Relaxed structures: P63/mmc WS2(0001) on F-43m CdTe(111)B

9 cells of WS2(0001) on 4 of CdTe(111)B, with [2-1-10] along [10-1]; the film is strained by −2.9% and −2.9% in the plane and +2.0% along its normal. The learned potential PET-MAD placed the film on the substrate, for up to three pairs of terminations. DFT then relaxed up to 6 Å on each side of the interface, with the rest of the substrate held and the rest of the film rigid, and the same atoms of each slab alone.

The interface (24 Cd, 72 S, 24 Te and 36 W atoms), relaxed in r2SCAN+rVV10:
156
Lattice="9.2304 0 0 4.6152 7.9938 0 0 0 57.6" pbc="T T F"
Cd 11.536 4.221 6.541
Cd 9.428 7.893 6.54
Cd 13.668 7.9 6.54
Te 2.317 1.34 6.588
Te 6.928 1.641 6.563
Te 4.873 5.19 6.558
Te 8.969 5.186 6.554
Cd 2.31 1.333 9.433
Cd 6.924 1.347 9.386
Cd 4.63 5.322 9.383
Cd 9.219 5.322 9.38
Te 4.615 2.665 10.355
Te 9.23 2.665 10.355
Te 6.923 6.662 10.355
Te 11.538 6.662 10.355
Cd 4.615 2.665 13.181
Cd 9.23 2.665 13.181
Cd 6.923 6.662 13.181
Cd 11.538 6.662 13.181
Te 0 0 14.123
Te 4.615 0 14.123
Te 2.308 3.997 14.123
Te 6.923 3.997 14.123
Cd 0 0 16.95
Cd 4.615 0 16.95
Cd 2.308 3.997 16.95
Cd 6.923 3.997 16.95
Te 2.308 1.332 17.892
Te 6.923 1.332 17.892
Te 4.615 5.329 17.892
Te 9.23 5.329 17.892
Cd 2.308 1.332 20.718
Cd 6.923 1.332 20.718
Cd 4.615 5.329 20.718
Cd 9.23 5.329 20.718
Te 9.226 2.659 21.601
Te 6.915 6.663 21.597
Te 11.539 6.664 21.598
Te 4.609 2.666 21.785
Cd 9.211 2.5 24.394
Cd 6.748 6.761 24.387
Cd 11.659 6.762 24.392
Cd 4.585 2.703 24.65
Te 6.99 4.059 25.421
Te 11.412 4.064 25.427
Te 9.2 7.921 25.402
Te 9.203 0.006 25.648
Cd 9.195 5.371 26.651
S 1.468 0.942 29.044
S 7.607 0.941 29.042
S 9.153 3.6 29.048
S 4.537 6.257 29.044
S 7.612 6.267 29.045
S 10.691 6.266 29.048
S 4.536 0.948 29.056
S 3.008 3.596 29.059
S 6.066 3.597 29.056
W 9.153 1.819 30.64
W 7.61 4.488 30.645
W 10.696 4.487 30.647
W 6.07 7.158 30.64
W 9.152 7.16 30.644
W 12.235 7.158 30.639
W 2.998 1.825 30.659
W 6.077 1.825 30.656
W 4.537 4.491 30.659
S 1.454 0.933 32.244
S 7.62 0.933 32.243
S 9.152 3.599 32.237
S 4.537 6.274 32.245
S 7.611 6.268 32.236
S 10.693 6.268 32.236
S 4.538 0.933 32.251
S 2.995 3.604 32.253
S 6.079 3.603 32.251
S 3.004 1.82 35.385
S 6.081 1.82 35.385
S 9.158 1.82 35.385
S 4.542 4.484 35.385
S 7.619 4.484 35.385
S 10.696 4.484 35.385
S 6.081 7.149 35.385
S 9.158 7.149 35.385
S 12.234 7.149 35.385
W 1.465 0.931 36.978
W 4.542 0.931 36.978
W 7.619 0.931 36.978
W 3.003 3.596 36.978
W 6.08 3.596 36.978
W 9.157 3.596 36.978
W 4.542 6.261 36.978
W 7.619 6.261 36.978
W 10.696 6.261 36.978
S 3.004 1.819 38.571
S 6.081 1.819 38.571
S 9.158 1.819 38.571
S 4.542 4.484 38.571
S 7.619 4.484 38.571
S 10.696 4.484 38.571
S 6.081 7.149 38.571
S 9.158 7.149 38.571
S 12.234 7.149 38.571
S 1.467 0.931 41.716
S 4.544 0.931 41.716
S 7.621 0.931 41.716
S 3.005 3.595 41.716
S 6.082 3.595 41.716
S 9.159 3.595 41.716
S 4.544 6.26 41.716
S 7.621 6.26 41.716
S 10.697 6.26 41.716
W 3.005 1.819 43.309
W 6.082 1.819 43.309
W 9.159 1.819 43.309
W 4.544 4.484 43.309
W 7.62 4.484 43.309
W 10.697 4.484 43.309
W 6.082 7.148 43.309
W 9.159 7.148 43.309
W 12.236 7.148 43.309
S 1.467 0.931 44.902
S 4.544 0.931 44.902
S 7.621 0.931 44.902
S 3.006 3.595 44.902
S 6.082 3.595 44.902
S 9.159 3.595 44.902
S 4.544 6.26 44.902
S 7.621 6.26 44.902
S 10.698 6.26 44.902
S 2.998 1.825 47.963
S 6.075 1.825 47.963
S 9.151 1.825 47.963
S 4.536 4.49 47.963
S 7.613 4.49 47.963
S 10.69 4.49 47.963
S 6.075 7.154 47.963
S 9.152 7.154 47.963
S 12.228 7.154 47.963
W 1.459 0.938 49.556
W 4.536 0.938 49.556
W 7.612 0.938 49.556
W 2.997 3.602 49.556
W 6.074 3.602 49.556
W 9.151 3.602 49.556
W 4.536 6.267 49.556
W 7.612 6.267 49.556
W 10.689 6.267 49.556
S 2.999 1.825 51.149
S 6.076 1.825 51.149
S 9.153 1.825 51.149
S 4.538 4.49 51.149
S 7.615 4.49 51.149
S 10.691 4.49 51.149
S 6.076 7.154 51.149
S 9.153 7.154 51.149
S 12.23 7.154 51.149

The strained slab of P63/mmc WS2(0001) alone (72 S and 36 W atoms), relaxed in r2SCAN+rVV10:
108
Lattice="9.2304 0 0 4.6152 7.9938 0 0 0 35.84" pbc="T T F"
S 1.437 0.952 6.915
S 4.514 0.952 6.916
S 7.591 0.951 6.915
S 2.975 3.616 6.915
S 6.052 3.616 6.915
S 9.129 3.616 6.915
S 4.514 6.281 6.915
S 7.591 6.28 6.915
S 10.667 6.28 6.915
W 2.973 1.839 8.508
W 6.05 1.839 8.508
W 9.126 1.839 8.508
W 4.511 4.504 8.508
W 7.588 4.504 8.507
W 10.665 4.503 8.507
W 6.05 7.168 8.508
W 9.126 7.168 8.508
W 12.203 7.168 8.508
S 1.435 0.951 10.1
S 4.512 0.951 10.101
S 7.588 0.952 10.1
S 2.973 3.616 10.1
S 6.05 3.616 10.1
S 9.127 3.616 10.1
S 4.511 6.281 10.1
S 7.588 6.28 10.1
S 10.665 6.28 10.1
S 2.982 1.846 13.162
S 6.059 1.846 13.162
S 9.136 1.846 13.162
S 4.521 4.51 13.162
S 7.598 4.51 13.162
S 10.675 4.51 13.162
S 6.059 7.175 13.162
S 9.136 7.175 13.162
S 12.213 7.175 13.162
W 1.444 0.957 14.755
W 4.52 0.957 14.755
W 7.597 0.957 14.755
W 2.982 3.622 14.755
W 6.059 3.622 14.755
W 9.136 3.622 14.755
W 4.52 6.287 14.755
W 7.597 6.287 14.755
W 10.674 6.287 14.755
S 2.983 1.845 16.348
S 6.059 1.845 16.348
S 9.136 1.845 16.348
S 4.521 4.51 16.348
S 7.598 4.51 16.348
S 10.675 4.51 16.348
S 6.059 7.174 16.348
S 9.136 7.174 16.348
S 12.213 7.174 16.348
S 1.446 0.957 19.493
S 4.522 0.957 19.493
S 7.599 0.957 19.493
S 2.984 3.621 19.493
S 6.061 3.621 19.493
S 9.138 3.621 19.493
S 4.522 6.286 19.493
S 7.599 6.286 19.493
S 10.676 6.286 19.493
W 2.984 1.845 21.086
W 6.061 1.845 21.086
W 9.137 1.845 21.086
W 4.522 4.51 21.086
W 7.599 4.51 21.086
W 10.676 4.51 21.086
W 6.061 7.174 21.086
W 9.137 7.174 21.086
W 12.214 7.174 21.086
S 1.446 0.957 22.678
S 4.523 0.957 22.678
S 7.599 0.957 22.678
S 2.984 3.621 22.678
S 6.061 3.621 22.678
S 9.138 3.621 22.678
S 4.523 6.286 22.678
S 7.599 6.286 22.678
S 10.676 6.286 22.678
S 2.976 1.851 25.74
S 6.053 1.851 25.74
S 9.13 1.851 25.74
S 4.515 4.515 25.74
S 7.592 4.515 25.74
S 10.668 4.515 25.74
S 6.053 7.18 25.74
S 9.13 7.18 25.74
S 12.207 7.18 25.74
W 1.437 0.963 27.333
W 4.514 0.963 27.333
W 7.591 0.963 27.333
W 2.976 3.628 27.333
W 6.053 3.628 27.333
W 9.129 3.628 27.333
W 4.514 6.293 27.333
W 7.591 6.293 27.333
W 10.668 6.293 27.333
S 2.978 1.851 28.925
S 6.055 1.851 28.925
S 9.132 1.851 28.925
S 4.516 4.516 28.925
S 7.593 4.516 28.925
S 10.67 4.516 28.925
S 6.055 7.18 28.925
S 9.132 7.18 28.925
S 12.209 7.18 28.925

The interface (24 Cd, 72 S, 24 Te and 36 W atoms), relaxed in r2SCAN+rVV10:
156
Lattice="9.2304 0 0 4.6152 7.9938 0 0 0 60.48" pbc="T T F"
Te 2.314 3.997 6.571
Cd 2.31 1.56 8.259
Cd 4.422 5.212 8.265
Cd 9.438 5.22 8.267
Te 6.926 6.665 8.922
Cd 6.931 1.343 9.375
Te 4.593 2.676 9.585
Te 9.264 2.684 9.583
Te 11.545 6.642 9.582
Cd 4.615 2.665 12.355
Cd 9.23 2.665 12.355
Cd 6.923 6.662 12.355
Cd 11.538 6.662 12.355
Te 0 0 13.297
Te 4.615 0 13.297
Te 2.308 3.997 13.297
Te 6.923 3.997 13.297
Cd 0 0 16.123
Cd 4.615 0 16.123
Cd 2.308 3.997 16.123
Cd 6.923 3.997 16.123
Te 2.308 1.332 17.065
Te 6.923 1.332 17.065
Te 4.615 5.329 17.065
Te 9.23 5.329 17.065
Cd 2.308 1.332 19.891
Cd 6.923 1.332 19.891
Cd 4.615 5.329 19.891
Cd 9.23 5.329 19.891
Te 4.615 2.665 20.833
Te 9.23 2.665 20.833
Te 6.923 6.662 20.833
Te 11.538 6.662 20.833
Cd 11.533 6.663 23.648
Cd 4.624 2.675 23.653
Cd 9.206 2.675 23.653
Cd 6.918 6.638 23.652
Te 0.011 0.009 24.591
Te 4.589 0.008 24.591
Te 2.297 3.977 24.593
Te 6.913 3.994 24.555
Cd 11.515 4.588 27.342
Cd 9.724 7.698 27.341
Cd 13.316 7.697 27.335
Cd 6.899 3.994 27.367
Te 6.906 1.409 28.543
Te 4.662 5.288 28.543
Te 9.135 5.289 28.539
S 2.261 1.342 31.917
S 5.328 1.343 31.916
S 8.425 1.342 31.918
S 3.794 3.998 31.916
S 6.876 4.007 31.895
S 9.958 3.998 31.917
S 5.343 6.681 31.917
S 8.409 6.68 31.916
S 11.492 6.671 31.903
W 3.798 2.23 33.518
W 6.877 2.23 33.499
W 9.956 2.23 33.519
W 5.338 4.896 33.499
W 8.416 4.896 33.499
W 11.492 4.896 33.507
W 6.877 7.562 33.518
W 9.954 7.56 33.507
W 13.03 7.56 33.508
S 2.262 1.342 35.116
S 5.343 1.342 35.104
S 8.41 1.342 35.105
S 3.802 4.012 35.104
S 6.877 4.007 35.094
S 9.951 4.012 35.105
S 5.335 6.667 35.105
S 8.418 6.667 35.104
S 11.492 6.671 35.103
S 3.796 2.229 38.242
S 6.873 2.229 38.242
S 9.95 2.229 38.242
S 5.335 4.894 38.242
S 8.411 4.894 38.242
S 11.488 4.894 38.242
S 6.873 7.558 38.242
S 9.95 7.558 38.242
S 13.027 7.558 38.242
W 2.257 1.341 39.835
W 5.334 1.341 39.835
W 8.411 1.341 39.835
W 3.796 4.005 39.835
W 6.872 4.005 39.835
W 9.949 4.005 39.835
W 5.334 6.67 39.835
W 8.411 6.67 39.835
W 11.488 6.67 39.835
S 3.796 2.229 41.428
S 6.873 2.229 41.428
S 9.95 2.229 41.428
S 5.335 4.893 41.428
S 8.411 4.893 41.428
S 11.488 4.893 41.428
S 6.873 7.558 41.428
S 9.95 7.558 41.428
S 13.027 7.558 41.428
S 2.259 1.34 44.574
S 5.336 1.34 44.574
S 8.413 1.34 44.574
S 3.798 4.005 44.574
S 6.874 4.005 44.574
S 9.951 4.005 44.574
S 5.336 6.669 44.574
S 8.413 6.669 44.574
S 11.49 6.669 44.574
W 3.797 2.228 46.166
W 6.874 2.228 46.166
W 9.951 2.228 46.166
W 5.336 4.893 46.166
W 8.413 4.893 46.166
W 11.489 4.893 46.166
W 6.874 7.557 46.166
W 9.951 7.557 46.166
W 13.028 7.557 46.166
S 2.259 1.34 47.759
S 5.336 1.34 47.759
S 8.413 1.34 47.759
S 3.798 4.005 47.759
S 6.875 4.005 47.759
S 9.951 4.005 47.759
S 5.336 6.669 47.759
S 8.413 6.669 47.759
S 11.49 6.669 47.759
S 3.79 2.234 50.821
S 6.867 2.234 50.821
S 9.944 2.234 50.821
S 5.328 4.899 50.821
S 8.405 4.899 50.821
S 11.482 4.899 50.821
S 6.867 7.563 50.821
S 9.944 7.563 50.821
S 13.021 7.563 50.821
W 2.251 1.347 52.413
W 5.328 1.347 52.413
W 8.405 1.347 52.413
W 3.789 4.011 52.413
W 6.866 4.011 52.413
W 9.943 4.011 52.413
W 5.328 6.676 52.413
W 8.405 6.676 52.413
W 11.481 6.676 52.413
S 3.792 2.234 54.006
S 6.869 2.234 54.006
S 9.945 2.234 54.006
S 5.33 4.899 54.006
S 8.407 4.899 54.006
S 11.484 4.899 54.006
S 6.869 7.563 54.006
S 9.945 7.563 54.006
S 13.022 7.563 54.006
